Relaxed structures: C2/m TaAs2(10-1) on P63mc CuI(10-10)

2 cells of TaAs2(10-1) on 2 of CuI(10-10), with [010] along [0001]; the film is strained by +2.2% and −3.1% in the plane and +0.6% along its normal. The learned potential PET-MAD placed the film on the substrate, for up to three pairs of terminations. DFT then relaxed up to 6 Å on each side of the interface, with the rest of the substrate held and the rest of the film rigid, and the same atoms of each slab alone.

The interface (32 As, 20 Cu, 20 I and 16 Ta atoms), relaxed in r2SCAN+rVV10:
88
Lattice="0 6.9639 0 -8.4318 0 0 0 0 44.8" pbc="T T F"
I -4.365 4.54 6.747
I -0.149 4.54 6.747
I -6.789 1.147 8.01
I -2.573 1.147 8.01
Cu -6.469 3.825 8.022
Cu -2.253 3.825 8.022
Cu -4.743 6.647 8.071
Cu -0.527 6.647 8.071
Cu -6.25 0.07 10.285
Cu -2.034 0.07 10.285
I -6.33 4.436 10.533
I -2.114 4.436 10.533
I -4.216 0.901 11.694
I 0 0.901 11.694
Cu -4.216 3.484 11.694
Cu 0 3.484 11.694
Cu -4.216 0.002 14.128
Cu 0 0.002 14.128
I -4.216 4.383 14.128
I 0 4.383 14.128
I -6.324 0.901 15.345
I -2.108 0.901 15.345
Cu -6.324 3.484 15.345
Cu -2.108 3.484 15.345
Cu -6.324 0.002 17.779
Cu -2.108 0.002 17.779
I -6.324 4.383 17.779
I -2.108 4.383 17.779
Cu -8.419 3.371 18.876
Cu -4.212 3.382 18.898
I -8.387 0.835 19.005
I -4.201 0.843 19.069
I -0.454 4.445 21.215
I -4.576 4.396 21.429
Cu -7.665 6.654 22.081
I -1.454 1.034 22.416
Cu -3.57 6.465 22.686
Cu -6.835 4.368 22.86
I -5.539 1.033 23.035
Cu -2.615 4.272 23.179
As -7.785 2.817 24.417
As -7.791 6.033 24.433
As -2.904 2.704 24.918
As -2.897 6.098 24.926
Ta -1.072 0.951 25.451
Ta -1.099 4.405 25.645
Ta -6.628 0.947 26.031
Ta -6.649 4.423 26.137
As -4.695 2.708 26.508
As -4.697 6.157 26.506
As -8.315 2.646 27.282
As -8.319 6.197 27.278
As -2.261 0.937 27.946
As -2.269 4.418 27.998
As -5.874 0.935 28.592
As -5.877 4.418 28.641
Ta -3.975 2.672 29.135
Ta -3.975 6.164 29.132
Ta -1.101 2.676 29.704
Ta -1.101 6.158 29.704
As -7.622 0.93 30.25
As -7.622 4.412 30.25
As -2.795 0.94 30.888
As -2.795 4.422 30.888
As -5.133 2.67 31.612
As -5.133 6.152 31.612
As -0.305 2.674 32.246
As -0.305 6.156 32.246
Ta -6.827 0.936 32.792
Ta -6.827 4.418 32.792
Ta -3.961 0.933 33.37
Ta -3.961 4.415 33.37
As -2.057 2.671 33.88
As -2.057 6.153 33.88
As -5.654 2.674 34.532
As -5.654 6.156 34.532
As -8.024 0.931 35.185
As -8.024 4.413 35.185
As -3.239 0.932 36.029
As -3.239 4.414 36.029
Ta -1.243 2.674 36.372
Ta -1.243 6.156 36.372
Ta -6.812 2.675 36.916
Ta -6.812 6.157 36.916
As -5.017 0.933 37.665
As -5.017 4.415 37.665
As -0.117 0.932 38.082
As -0.117 4.414 38.082

The strained slab of C2/m TaAs2(10-1) alone (32 As and 16 Ta atoms), relaxed in r2SCAN+rVV10:
48
Lattice="0 6.9639 0 -8.4318 0 0 0 0 26.88" pbc="T T F"
As -7.756 2.672 6.565
As -7.755 6.154 6.565
As -2.873 2.672 7.021
As -2.873 6.154 7.021
Ta -1.068 0.931 7.755
Ta -1.068 4.413 7.754
Ta -6.638 0.932 8.293
Ta -6.638 4.413 8.293
As -4.651 2.673 8.653
As -4.652 6.155 8.653
As -8.313 2.673 9.472
As -8.313 6.155 9.472
As -2.244 0.934 10.162
As -2.244 4.416 10.162
As -5.868 0.934 10.813
As -5.868 4.416 10.813
Ta -3.964 2.675 11.315
Ta -3.964 6.157 11.315
Ta -1.094 2.675 11.896
Ta -1.094 6.157 11.896
As -7.615 0.928 12.442
As -7.615 4.41 12.442
As -2.788 0.938 13.08
As -2.788 4.42 13.08
As -5.126 2.669 13.805
As -5.126 6.151 13.805
As -0.298 2.672 14.438
As -0.298 6.154 14.438
Ta -6.819 0.934 14.984
Ta -6.819 4.416 14.984
Ta -3.954 0.931 15.562
Ta -3.954 4.413 15.562
As -2.05 2.67 16.073
As -2.05 6.152 16.073
As -5.647 2.673 16.724
As -5.647 6.154 16.724
As -8.017 0.929 17.377
As -8.017 4.411 17.377
As -3.231 0.93 18.221
As -3.231 4.412 18.221
Ta -1.236 2.672 18.564
Ta -1.236 6.154 18.564
Ta -6.805 2.673 19.109
Ta -6.805 6.155 19.109
As -5.01 0.931 19.857
As -5.01 4.413 19.857
As -0.11 0.931 20.274
As -0.11 4.413 20.274
